Relaxed structures: F-43m GaAs(100) on P21/c La2Si2O7(001)

6 cells of GaAs(100) on 2 of La2Si2O7(001), with [010] along [100]; the film is strained by +3.2% and −4.0% in the plane and +0.5% along its normal. The learned potential PET-MAD placed the film on the substrate, for up to three pairs of terminations. DFT then relaxed up to 6 Å on each side of the interface, with the rest of the substrate held and the rest of the film rigid, and the same atoms of each slab alone.

The interface (48 As, 48 Ga, 24 La, 84 O and 24 Si atoms), relaxed in r2SCAN+rVV10:
228
Lattice="5.4243 0 0 0 17.4915 0 0 0 56" pbc="T T F"
O 3.498 3.251 6.999
O 3.498 11.997 6.999
La 1.684 2.153 7.537
La 1.684 10.898 7.537
O 0.544 3.92 7.623
O 0.544 12.666 7.623
Si 4.408 4.219 7.942
Si 4.408 12.964 7.942
O 4.05 5.777 7.978
O 4.05 14.523 7.978
O 1.246 6.981 9.148
O 1.246 15.727 9.148
O 0.098 1.232 9.211
La 4.316 7.543 9.234
O 0.098 9.978 9.211
La 4.316 16.289 9.234
O 2.94 1.236 9.445
O 2.94 9.982 9.445
O 4.152 3.617 9.487
O 4.152 12.363 9.487
Si 4.285 2.062 9.912
Si 4.285 10.808 9.912
Si 1.471 6.635 10.691
Si 1.471 15.381 10.691
O 1.414 5.079 11.162
O 2.853 7.35 11.194
O 1.414 13.825 11.162
O 2.853 16.096 11.194
O 0.222 7.448 11.416
O 0.222 16.194 11.416
La 1.464 0.928 11.46
O 4.529 1.913 11.497
La 1.464 9.674 11.46
O 4.529 10.659 11.497
O 1.965 2.873 12.589
O 1.965 11.619 12.589
Si 1.575 4.435 12.652
Si 1.575 13.181 12.652
La 4.201 7.076 13.339
La 4.201 15.822 13.339
O 0.219 4.668 13.533
O 2.808 5.109 13.467
O 0.219 13.414 13.533
O 2.808 13.854 13.467
O 2.728 0.295 13.63
O 2.728 9.041 13.63
O 0.138 0.736 13.696
O 0.138 9.482 13.696
La 4.169 2.703 13.823
La 4.169 11.449 13.823
Si 1.371 0.062 14.51
Si 1.371 8.808 14.51
O 0.981 7.246 14.574
O 0.981 15.992 14.574
O 3.78 6.428 15.638
O 3.78 15.173 15.638
La 1.494 5.317 15.694
La 1.494 14.063 15.694
O 2.77 3.097 15.829
O 2.77 11.843 15.829
O 1.542 0.685 16.004
O 1.542 9.431 16.004
O 0.181 3.019 16.086
O 0.181 11.764 16.086
Si 1.545 2.225 16.51
Si 1.545 10.971 16.51
Si 4.066 6.52 17.221
Si 4.066 15.266 17.221
O 0.006 5.727 17.645
O 0.006 14.473 17.645
O 4.07 8.061 17.727
O 4.07 16.806 17.727
O 2.841 5.648 17.902
O 2.841 14.394 17.902
La 4.117 3.428 18.037
La 4.117 12.174 18.037
O 1.832 2.318 18.093
O 1.832 11.064 18.093
O 4.63 1.5 19.157
Si 4.24 8.684 19.221
O 4.63 10.246 19.157
Si 4.24 17.43 19.221
La 1.442 6.043 19.908
La 1.442 14.788 19.908
O 0.049 8.01 20.035
O 0.049 16.756 20.035
O 2.884 8.451 20.101
O 2.884 17.197 20.101
O 5.393 4.078 20.198
O 5.393 12.824 20.198
O 2.803 3.637 20.264
O 2.803 12.383 20.264
La 1.41 1.67 20.392
La 1.41 10.415 20.392
Si 4.035 4.326 21.067
O 3.653 5.888 21.077
Si 4.046 12.995 21.131
O 3.72 14.572 21.282
O 0.992 6.508 22.248
O 1.298 15.93 22.155
La 4.095 16.637 22.232
O 5.35 1.392 22.34
La 4.187 7.764 22.26
O 5.415 9.955 22.36
O 2.754 10.027 22.509
O 2.727 1.483 22.612
O 4.161 3.767 22.594
O 4.185 12.28 22.597
Si 4.118 2.216 23.07
Si 4.128 10.722 23.08
Si 1.373 15.693 23.737
Si 1.323 6.456 23.82
O 1.112 14.127 24.033
O 2.669 7.325 24.184
O 1.489 4.93 24.413
O 2.721 16.368 24.367
O 0.147 16.579 24.404
La 1.228 1.313 24.536
O 0.128 7.36 24.513
La 1.338 9.742 24.52
O 4.385 1.961 24.627
O 4.256 10.229 24.6
O 1.376 11.769 25.224
Si 1.63 13.325 25.37
O 3.165 13.692 25.642
Si 1.014 4.585 25.97
O 4.87 4.869 26.042
La 3.937 6.792 26.219
La 4.252 15.463 26.179
O 1.307 2.994 26.27
O 0.713 14.031 26.568
O 1.879 5.714 26.84
Ga 1.296 2.084 28.064
Ga 1.233 13.329 28.284
Ga 1.423 6.91 28.392
As 5.344 0.165 28.573
As 2.814 8.824 28.637
As 5.192 11.574 28.774
As 3.006 3.358 28.972
As 2.914 14.826 28.972
As 5.044 5.704 29.139
Ga 1.323 10.32 30.197
Ga 1.35 16.27 30.223
Ga 4.045 1.613 30.3
Ga 4.021 7.452 30.443
Ga 4.134 13.192 30.375
Ga 1.375 4.458 30.464
As 2.721 0.137 31.728
As 2.684 11.754 31.715
As 0.043 14.752 31.717
As 5.418 2.994 31.808
As 0.009 8.926 31.752
As 2.651 6.005 31.852
Ga 1.382 1.578 33.195
Ga 4.063 4.514 33.186
Ga 1.304 7.462 33.215
Ga 4.055 10.362 33.172
Ga 1.365 13.26 33.151
Ga 4.075 16.154 33.157
As 5.417 0.145 34.6
As 2.705 3.06 34.6
As 5.417 5.975 34.6
As 2.705 8.89 34.6
As 5.417 11.806 34.6
As 2.705 14.721 34.6
Ga 4.061 1.602 36.021
Ga 1.349 4.518 36.021
Ga 4.061 7.433 36.021
Ga 1.349 10.348 36.021
Ga 4.061 13.263 36.021
Ga 1.349 16.179 36.021
As 2.705 0.145 37.441
As 5.417 3.06 37.441
As 2.705 5.975 37.441
As 5.417 8.89 37.441
As 2.705 11.806 37.441
As 5.417 14.721 37.441
Ga 1.349 1.602 38.861
Ga 4.061 4.518 38.861
Ga 1.349 7.433 38.861
Ga 4.061 10.348 38.861
Ga 1.349 13.263 38.861
Ga 4.061 16.179 38.861
As 5.417 0.145 40.282
As 2.705 3.06 40.282
As 5.417 5.975 40.282
As 2.705 8.89 40.282
As 5.417 11.806 40.282
As 2.705 14.721 40.282
Ga 4.061 1.602 41.702
Ga 1.349 4.518 41.702
Ga 4.061 7.433 41.702
Ga 1.349 10.348 41.702
Ga 4.061 13.263 41.702
Ga 1.349 16.179 41.702
As 2.705 0.145 43.122
As 5.417 3.06 43.122
As 2.705 5.975 43.122
As 5.417 8.89 43.122
As 2.705 11.806 43.122
As 5.417 14.721 43.122
Ga 1.349 1.602 44.542
Ga 4.061 4.518 44.542
Ga 1.349 7.433 44.542
Ga 4.061 10.348 44.542
Ga 1.349 13.263 44.542
Ga 4.061 16.179 44.542
As 5.409 0.148 45.951
As 2.712 3.058 45.953
As 5.409 5.979 45.951
As 2.712 8.888 45.953
As 5.409 11.809 45.951
As 2.712 14.719 45.953
Ga 4.06 1.6 47.421
Ga 1.348 4.519 47.391
Ga 4.06 7.431 47.421
Ga 1.348 10.349 47.391
Ga 4.06 13.261 47.421
Ga 1.348 16.18 47.391
As 2.48 0.344 48.918
As 0.21 2.865 48.916
As 2.48 6.174 48.918
As 0.21 8.696 48.916
As 2.48 12.005 48.918
As 0.21 14.526 48.916
Ga 4.052 4.515 49.013
Ga 4.052 10.346 49.013
Ga 4.052 16.176 49.013

The strained slab of F-43m GaAs(100) alone (48 As and 48 Ga atoms), relaxed in r2SCAN+rVV10:
96
Lattice="5.4243 0 0 0 17.4915 0 0 0 33.6" pbc="T T F"
Ga 1.343 1.623 6.594
Ga 1.343 7.453 6.595
Ga 1.343 13.284 6.594
As 2.919 3.276 6.741
As 5.192 5.799 6.741
As 2.92 9.106 6.741
As 5.192 11.629 6.742
As 2.919 14.937 6.741
As 5.192 17.46 6.741
Ga 1.343 4.537 8.249
Ga 1.344 10.368 8.249
Ga 1.343 16.198 8.249
Ga 4.055 1.622 8.279
Ga 4.055 7.452 8.279
Ga 4.055 13.283 8.279
As 2.692 0.161 9.706
As 5.42 3.082 9.706
As 2.692 5.991 9.706
As 5.42 8.913 9.706
As 2.692 11.822 9.706
As 5.42 14.743 9.706
Ga 1.344 1.621 11.125
Ga 4.056 4.536 11.121
Ga 1.344 7.452 11.125
Ga 4.056 10.367 11.121
Ga 1.344 13.282 11.125
Ga 4.056 16.197 11.121
As 5.413 0.162 12.543
As 2.701 3.078 12.543
As 5.413 5.993 12.543
As 2.701 8.908 12.543
As 5.413 11.823 12.543
As 2.701 14.739 12.543
Ga 4.057 1.62 13.963
Ga 1.345 4.535 13.963
Ga 4.057 7.45 13.963
Ga 1.345 10.366 13.963
Ga 4.057 13.281 13.963
Ga 1.345 16.196 13.963
As 2.701 0.162 15.383
As 5.413 3.078 15.383
As 2.701 5.993 15.383
As 5.413 8.908 15.383
As 2.701 11.823 15.383
As 5.413 14.739 15.383
Ga 1.345 1.62 16.804
Ga 4.057 4.535 16.804
Ga 1.345 7.45 16.804
Ga 4.057 10.366 16.804
Ga 1.345 13.281 16.804
Ga 4.057 16.196 16.804
As 5.413 0.162 18.224
As 2.701 3.078 18.224
As 5.413 5.993 18.224
As 2.701 8.908 18.224
As 5.413 11.823 18.224
As 2.701 14.739 18.224
Ga 4.057 1.62 19.644
Ga 1.345 4.535 19.644
Ga 4.057 7.45 19.644
Ga 1.345 10.366 19.644
Ga 4.057 13.281 19.644
Ga 1.345 16.196 19.644
As 2.701 0.162 21.064
As 5.413 3.078 21.064
As 2.701 5.993 21.064
As 5.413 8.908 21.064
As 2.701 11.823 21.064
As 5.413 14.739 21.064
Ga 1.345 1.62 22.485
Ga 4.057 4.535 22.485
Ga 1.345 7.45 22.485
Ga 4.057 10.366 22.485
Ga 1.345 13.281 22.485
Ga 4.057 16.196 22.485
As 5.405 0.166 23.894
As 2.708 3.075 23.895
As 5.405 5.996 23.894
As 2.708 8.906 23.895
As 5.405 11.827 23.894
As 2.708 14.736 23.895
Ga 1.344 4.536 25.333
Ga 1.344 10.367 25.333
Ga 1.344 16.197 25.333
Ga 4.056 1.618 25.363
Ga 4.056 7.448 25.363
Ga 4.056 13.279 25.363
As 2.476 0.361 26.86
As 0.206 2.883 26.858
As 2.476 6.192 26.86
As 0.206 8.713 26.858
As 2.476 12.022 26.86
As 0.206 14.544 26.858
Ga 4.048 4.533 26.955
Ga 4.048 10.363 26.955
Ga 4.048 16.194 26.955

The interface (48 As, 48 Ga, 24 La, 84 O and 24 Si atoms), relaxed in r2SCAN+rVV10:
228
Lattice="5.4243 0 0 0 17.4915 0 0 0 56" pbc="T T F"
O 5.419 4.089 6.596
O 5.419 12.835 6.596
O 2.74 3.845 6.765
La 1.495 5.597 6.846
O 2.74 12.591 6.765
La 1.495 14.343 6.846
Si 4.106 4.247 7.495
Si 4.106 12.992 7.495
O 3.914 5.895 7.731
O 3.914 14.64 7.731
O 4.29 3.49 8.928
O 1.218 6.728 8.893
O 4.29 12.236 8.928
O 1.218 15.474 8.893
La 4.183 7.782 9.129
La 4.183 16.528 9.129
O 0.071 1.001 9.182
O 0.071 9.747 9.182
O 3.008 1.152 9.516
O 3.008 9.898 9.516
Si 4.346 2.062 9.7
Si 4.346 10.808 9.7
Si 1.401 6.577 10.499
Si 1.401 15.323 10.499
O 1.389 5.036 10.972
O 2.753 7.328 10.99
O 1.389 13.782 10.972
O 2.753 16.073 10.99
O 0.139 7.409 11.135
O 0.139 16.154 11.135
La 1.412 0.993 11.243
La 1.412 9.739 11.243
O 4.686 2.287 11.277
O 4.686 11.032 11.277
O 1.965 2.873 12.414
O 1.965 11.619 12.414
Si 1.575 4.435 12.477
Si 1.575 13.181 12.477
La 4.201 7.076 13.164
La 4.201 15.822 13.164
O 2.808 5.109 13.292
O 2.808 13.854 13.292
O 0.219 4.668 13.358
O 0.219 13.414 13.358
O 2.728 0.295 13.455
O 0.138 0.736 13.521
O 2.728 9.041 13.455
O 0.138 9.482 13.521
La 4.169 2.703 13.648
La 4.169 11.449 13.648
Si 1.371 0.062 14.335
Si 1.371 8.808 14.335
O 0.981 7.246 14.399
O 0.981 15.992 14.399
La 1.494 5.317 15.519
O 3.78 6.428 15.463
La 1.494 14.063 15.519
O 3.78 15.173 15.463
O 2.77 3.097 15.654
O 2.77 11.843 15.654
O 1.542 0.685 15.828
O 1.542 9.431 15.828
O 0.181 3.019 15.911
O 0.181 11.764 15.911
Si 1.545 2.225 16.335
Si 1.545 10.971 16.335
Si 4.066 6.52 17.046
Si 4.066 15.266 17.046
O 0.006 5.727 17.47
O 0.006 14.473 17.47
O 4.07 8.061 17.552
O 4.07 16.806 17.552
O 2.841 5.648 17.727
O 2.841 14.394 17.727
O 1.832 2.318 17.918
La 4.117 3.428 17.862
O 1.832 11.064 17.918
La 4.117 12.174 17.862
O 4.63 1.5 18.982
Si 4.24 8.684 19.046
O 4.63 10.246 18.982
Si 4.24 17.43 19.046
La 1.442 6.043 19.733
La 1.442 14.788 19.733
O 0.049 8.01 19.86
O 2.884 8.451 19.926
O 0.049 16.756 19.86
O 2.884 17.197 19.926
O 5.393 4.078 20.023
O 5.393 12.824 20.023
O 2.803 3.637 20.089
O 2.803 12.383 20.089
La 1.41 1.67 20.216
La 1.41 10.415 20.216
Si 4.037 4.313 20.91
Si 4.036 13.076 20.89
O 3.607 14.624 20.9
O 3.656 5.872 20.979
O 0.843 15.187 22.012
O 0.994 6.502 22.141
La 4.269 7.79 22.128
La 4.133 16.499 22.08
O 5.422 1.304 22.251
O 0.029 10.142 22.332
O 2.796 1.382 22.377
O 4.199 3.674 22.419
O 2.825 10.247 22.395
O 4.211 12.523 22.422
Si 4.151 2.126 22.883
Si 4.173 10.986 22.92
Si 1.165 15.375 23.579
Si 1.39 6.806 23.687
O 2.676 7.795 23.828
O 2.517 16.246 23.813
O 0.03 16.416 24.134
La 1.359 0.856 24.229
O 0.206 7.795 24.234
La 1.458 9.813 24.299
O 1.125 13.915 24.3
O 4.284 1.88 24.489
O 1.73 5.453 24.525
O 4.245 10.854 24.547
O 1.653 2.92 25.392
Si 1.249 4.489 25.718
Si 1.661 13.407 25.739
O 1.451 11.774 25.813
O 5.119 4.659 26.001
O 3.17 13.83 25.994
La 3.855 2.998 26.502
La 4.412 12.141 26.548
O 0.603 13.961 26.885
O 2.171 4.67 27.09
Ga 1.163 14.868 28.442
Ga 1.486 3.879 28.694
Ga 1.306 9.206 29.122
As 5.206 16.7 29.062
As 2.892 7.568 29.175
As 2.762 1.943 29.254
As 5.054 5.125 29.335
As 2.886 13.467 29.288
As 5.173 10.873 29.36
Ga 1.248 0.473 30.613
Ga 1.281 6.337 30.745
Ga 4.049 15.147 30.666
Ga 4.041 3.456 30.805
Ga 3.934 9.212 30.791
Ga 1.353 12.262 30.777
As 5.39 1.939 32.143
As 2.652 16.576 32.099
As 2.624 4.889 32.2
As 5.368 7.811 32.189
As 2.637 10.733 32.197
As 5.375 13.696 32.162
Ga 3.997 0.521 33.559
Ga 1.271 3.42 33.587
Ga 3.99 6.342 33.593
Ga 1.287 9.277 33.607
Ga 4.032 12.216 33.577
Ga 1.323 15.132 33.571
As 2.651 1.988 35.004
As 5.363 4.903 35.004
As 2.651 7.818 35.004
As 5.363 10.733 35.004
As 2.651 13.649 35.004
As 5.363 16.564 35.004
Ga 1.294 0.53 36.424
Ga 4.007 3.445 36.424
Ga 1.294 6.36 36.424
Ga 4.007 9.276 36.424
Ga 1.294 12.191 36.424
Ga 4.007 15.106 36.424
As 5.363 1.988 37.844
As 2.651 4.903 37.844
As 5.363 7.818 37.844
As 2.651 10.733 37.844
As 5.363 13.649 37.844
As 2.651 16.564 37.844
Ga 4.007 0.53 39.264
Ga 1.294 3.445 39.264
Ga 4.007 6.36 39.264
Ga 1.294 9.276 39.264
Ga 4.007 12.191 39.264
Ga 1.294 15.106 39.264
As 2.651 1.988 40.685
As 5.363 4.903 40.685
As 2.651 7.818 40.685
As 5.363 10.733 40.685
As 2.651 13.649 40.685
As 5.363 16.564 40.685
Ga 1.294 0.53 42.105
Ga 4.007 3.445 42.105
Ga 1.294 6.36 42.105
Ga 4.007 9.276 42.105
Ga 1.294 12.191 42.105
Ga 4.007 15.106 42.105
As 5.363 1.988 43.525
As 2.651 4.903 43.525
As 5.363 7.818 43.525
As 2.651 10.733 43.525
As 5.363 13.649 43.525
As 2.651 16.564 43.525
Ga 4.007 0.53 44.946
Ga 1.294 3.445 44.946
Ga 4.007 6.36 44.946
Ga 1.294 9.276 44.946
Ga 4.007 12.191 44.946
Ga 1.294 15.106 44.946
As 2.658 1.99 46.356
As 5.354 4.899 46.355
As 2.658 7.821 46.356
As 5.354 10.73 46.355
As 2.658 13.651 46.356
As 5.354 16.561 46.355
Ga 1.294 0.529 47.794
Ga 4.005 3.447 47.824
Ga 1.294 6.359 47.794
Ga 4.005 9.278 47.824
Ga 1.294 12.19 47.794
Ga 4.005 15.108 47.824
As 0.156 2.182 49.319
As 2.426 4.704 49.321
As 0.156 8.013 49.319
As 2.426 10.534 49.321
As 0.156 13.843 49.319
As 2.426 16.365 49.321
Ga 3.998 0.532 49.416
Ga 3.998 6.363 49.416
Ga 3.998 12.193 49.416

The interface (48 As, 48 Ga, 24 La, 84 O and 24 Si atoms), relaxed in r2SCAN+rVV10:
228
Lattice="5.4243 0 0 0 17.4915 0 0 0 57.6" pbc="T T F"
O 3.498 3.251 6.989
O 3.498 11.997 6.989
La 1.684 2.153 7.527
La 1.684 10.898 7.527
O 0.544 3.92 7.613
O 0.544 12.666 7.613
Si 4.408 4.219 7.932
Si 4.408 12.964 7.932
O 4.05 5.777 7.967
O 4.05 14.523 7.967
O 1.246 6.981 9.137
O 1.246 15.727 9.137
O 0.098 1.232 9.2
La 4.316 7.543 9.224
O 0.098 9.978 9.2
La 4.316 16.289 9.224
O 2.94 1.236 9.434
O 2.94 9.982 9.434
O 4.152 3.617 9.476
O 4.152 12.363 9.476
Si 4.285 2.062 9.901
Si 4.285 10.808 9.901
Si 1.471 6.635 10.68
Si 1.471 15.381 10.68
O 1.414 5.079 11.151
O 2.853 7.35 11.184
O 1.414 13.825 11.151
O 2.853 16.096 11.184
La 1.464 0.928 11.449
O 0.222 7.448 11.405
La 1.464 9.674 11.449
O 0.222 16.194 11.405
O 4.529 1.913 11.487
O 4.529 10.659 11.487
O 1.965 2.873 12.578
Si 1.575 4.435 12.642
O 1.965 11.619 12.578
Si 1.575 13.181 12.642
La 4.201 7.076 13.329
La 4.201 15.822 13.329
O 0.219 4.668 13.522
O 2.808 5.109 13.456
O 0.219 13.414 13.522
O 2.808 13.854 13.456
O 2.728 0.295 13.619
O 2.728 9.041 13.619
O 0.138 0.736 13.685
O 0.138 9.482 13.685
La 4.169 2.703 13.813
La 4.169 11.449 13.813
Si 1.371 0.062 14.5
Si 1.371 8.808 14.5
O 0.981 7.246 14.563
O 0.981 15.992 14.563
O 3.78 6.428 15.628
O 3.78 15.173 15.628
La 1.494 5.317 15.683
La 1.494 14.063 15.683
O 2.77 3.097 15.819
O 2.77 11.843 15.819
O 1.542 0.685 15.993
O 1.542 9.431 15.993
O 0.181 3.019 16.075
O 0.181 11.764 16.075
Si 1.545 2.225 16.499
Si 1.545 10.971 16.499
Si 4.066 6.52 17.211
Si 4.066 15.266 17.211
O 0.006 5.727 17.635
O 0.006 14.473 17.635
O 4.07 8.061 17.717
O 4.07 16.806 17.717
O 2.841 5.648 17.891
O 2.841 14.394 17.891
La 4.117 3.428 18.026
La 4.117 12.174 18.026
O 1.832 2.318 18.082
O 1.832 11.064 18.082
O 4.63 1.5 19.147
O 4.63 10.246 19.147
Si 4.24 8.684 19.21
Si 4.24 17.43 19.21
La 1.442 6.043 19.897
La 1.442 14.788 19.897
O 0.049 8.01 20.025
O 0.049 16.756 20.025
O 2.884 8.451 20.091
O 2.884 17.197 20.091
O 5.393 4.078 20.188
O 5.393 12.824 20.188
O 2.803 3.637 20.254
O 2.803 12.383 20.254
La 1.41 1.67 20.381
La 1.41 10.415 20.381
Si 4.037 4.317 21.068
O 3.659 5.886 21.089
Si 4.037 13.034 21.092
O 3.69 14.604 21.191
La 4.164 7.811 22.226
O 1.158 15.696 22.161
La 4.13 16.62 22.225
O 5.412 1.354 22.296
O 1 6.386 22.325
O 5.354 10.027 22.305
O 2.818 1.425 22.594
O 4.189 3.737 22.59
O 2.719 10.062 22.557
O 4.143 12.368 22.579
Si 4.098 10.808 23.045
Si 4.2 2.17 23.058
Si 1.306 15.526 23.749
Si 1.27 6.625 23.884
O 1.287 13.946 24.133
O 2.773 7.124 24.244
O 0.13 7.734 24.307
O 2.626 16.325 24.309
O 0.043 16.358 24.393
La 1.352 1.285 24.579
O 4.514 1.922 24.608
La 1.243 9.97 24.611
O 4.293 10.498 24.599
O 0.84 5.454 24.983
O 2.019 3.224 25.571
Si 1.607 13.357 25.635
O 1.324 11.81 25.769
La 4.294 6.507 26.053
O 3.088 13.79 26.063
La 4.039 15.72 26.208
Si 1.406 4.498 26.251
O 0.545 14.264 26.572
O 2.504 5.397 27.125
O 0.037 4.43 27.156
As 1.07 8.276 27.375
As 0.99 1.071 27.684
As 1.286 15.094 28.081
Ga 0.125 3.187 28.684
Ga 2.008 6.523 28.731
Ga 5.056 16.777 28.963
Ga 2.793 0.396 29.204
Ga 5.4 9.275 29.183
Ga 1.987 13.163 29.488
As 3.703 7.901 30.236
As 3.891 2.29 30.314
As 1.026 4.971 30.276
As 1.035 11.072 30.385
As 3.976 14.068 30.409
As 1.244 16.871 30.772
Ga 5.134 6.523 31.74
Ga 2.438 9.472 31.747
Ga 2.52 3.704 31.763
Ga 5.199 0.916 31.912
Ga 5.02 12.444 31.871
Ga 2.499 15.223 31.985
As 3.812 5.141 33.245
As 1.065 8.021 33.183
As 3.761 10.905 33.248
As 1.168 2.312 33.289
As 1.051 13.816 33.315
As 3.841 16.833 33.274
Ga 2.453 0.761 34.679
Ga 5.165 3.676 34.679
Ga 2.453 6.592 34.679
Ga 5.165 9.507 34.679
Ga 2.453 12.422 34.679
Ga 5.165 15.337 34.679
As 3.809 2.219 36.1
As 1.097 5.134 36.1
As 3.809 8.049 36.1
As 1.097 10.964 36.1
As 3.809 13.88 36.1
As 1.097 16.795 36.1
Ga 5.165 0.761 37.52
Ga 2.453 3.676 37.52
Ga 5.165 6.592 37.52
Ga 2.453 9.507 37.52
Ga 5.165 12.422 37.52
Ga 2.453 15.337 37.52
As 1.097 2.219 38.94
As 3.809 5.134 38.94
As 1.097 8.049 38.94
As 3.809 10.964 38.94
As 1.097 13.88 38.94
As 3.809 16.795 38.94
Ga 2.453 0.761 40.36
Ga 5.165 3.676 40.36
Ga 2.453 6.592 40.36
Ga 5.165 9.507 40.36
Ga 2.453 12.422 40.36
Ga 5.165 15.337 40.36
As 3.809 2.219 41.781
As 1.097 5.134 41.781
As 3.809 8.049 41.781
As 1.097 10.964 41.781
As 3.809 13.88 41.781
As 1.097 16.795 41.781
Ga 5.165 0.761 43.201
Ga 2.453 3.676 43.201
Ga 5.165 6.592 43.201
Ga 2.453 9.507 43.201
Ga 5.165 12.422 43.201
Ga 2.453 15.337 43.201
As 1.097 2.219 44.621
As 3.809 5.134 44.621
As 1.097 8.049 44.621
As 3.809 10.964 44.621
As 1.097 13.88 44.621
As 3.809 16.795 44.621
Ga 2.448 0.787 46.047
Ga 5.17 3.65 46.041
Ga 2.448 6.617 46.047
Ga 5.17 9.481 46.041
Ga 2.448 12.448 46.047
Ga 5.17 15.311 46.041
As 1.098 5.126 47.448
As 1.098 10.956 47.448
As 1.098 16.787 47.448
As 3.813 2.218 47.528
As 3.813 8.049 47.528
As 3.813 13.879 47.528
Ga 4.833 0.391 48.819
Ga 2.792 4.035 48.829
Ga 4.833 6.222 48.819
Ga 2.792 9.865 48.829
Ga 4.833 12.052 48.819
Ga 2.792 15.696 48.829
As 3.779 5.167 50.618
As 3.779 10.997 50.618
As 3.779 16.828 50.618

The strained slab of F-43m GaAs(100) alone (48 As and 48 Ga atoms), relaxed in r2SCAN+rVV10:
96
Lattice="5.4243 0 0 0 17.4915 0 0 0 38.4" pbc="T T F"
As 1.111 2.241 7.519
As 1.113 8.072 7.52
As 1.108 13.9 7.519
Ga 2.1 1.141 9.311
Ga 0.077 3.298 9.311
Ga 2.101 6.971 9.312
Ga 0.077 9.128 9.311
Ga 2.1 12.803 9.311
Ga 0.077 14.959 9.311
As 1.087 5.137 10.608
As 1.087 10.968 10.608
As 1.087 16.799 10.608
As 3.803 2.218 10.703
As 3.803 8.049 10.704
As 3.803 13.88 10.704
Ga 5.16 0.739 12.099
Ga 2.448 3.708 12.093
Ga 5.16 6.569 12.099
Ga 2.448 9.539 12.093
Ga 5.16 12.4 12.098
Ga 2.448 15.369 12.093
As 1.094 2.224 13.509
As 3.804 5.137 13.526
As 1.094 8.054 13.509
As 3.804 10.967 13.526
As 1.094 13.884 13.509
As 3.804 16.798 13.526
Ga 2.449 0.765 14.935
Ga 5.161 3.68 14.935
Ga 2.449 6.595 14.935
Ga 5.161 9.511 14.935
Ga 2.449 12.426 14.935
Ga 5.161 15.341 14.935
As 3.805 2.222 16.355
As 1.093 5.138 16.355
As 3.805 8.053 16.355
As 1.093 10.968 16.355
As 3.805 13.883 16.355
As 1.093 16.799 16.355
Ga 5.161 0.765 17.776
Ga 2.449 3.68 17.776
Ga 5.161 6.595 17.776
Ga 2.449 9.511 17.776
Ga 5.161 12.426 17.776
Ga 2.449 15.341 17.776
As 1.093 2.222 19.196
As 3.805 5.138 19.196
As 1.093 8.053 19.196
As 3.805 10.968 19.196
As 1.093 13.883 19.196
As 3.805 16.799 19.196
Ga 2.449 0.765 20.616
Ga 5.161 3.68 20.616
Ga 2.449 6.595 20.616
Ga 5.161 9.511 20.616
Ga 2.449 12.426 20.616
Ga 5.161 15.341 20.616
As 3.805 2.222 22.036
As 1.093 5.138 22.036
As 3.805 8.053 22.036
As 1.093 10.968 22.036
As 3.805 13.883 22.036
As 1.093 16.799 22.036
Ga 5.161 0.765 23.457
Ga 2.449 3.68 23.457
Ga 5.161 6.595 23.457
Ga 2.449 9.511 23.457
Ga 5.161 12.426 23.457
Ga 2.449 15.341 23.457
As 1.093 2.222 24.877
As 3.805 5.138 24.877
As 1.093 8.053 24.877
As 3.805 10.968 24.877
As 1.093 13.883 24.877
As 3.805 16.799 24.877
Ga 2.445 0.791 26.303
Ga 5.166 3.654 26.297
Ga 2.445 6.621 26.303
Ga 5.166 9.484 26.297
Ga 2.445 12.452 26.303
Ga 5.166 15.315 26.297
As 1.095 5.13 27.703
As 1.095 10.96 27.703
As 1.095 16.791 27.703
As 3.81 2.222 27.783
As 3.81 8.052 27.783
As 3.81 13.883 27.783
Ga 4.829 0.395 29.075
Ga 2.789 4.038 29.084
Ga 4.829 6.226 29.075
Ga 2.789 9.869 29.084
Ga 4.829 12.056 29.075
Ga 2.789 15.699 29.084
As 3.776 5.17 30.873
As 3.776 11.001 30.873
As 3.776 16.831 30.873
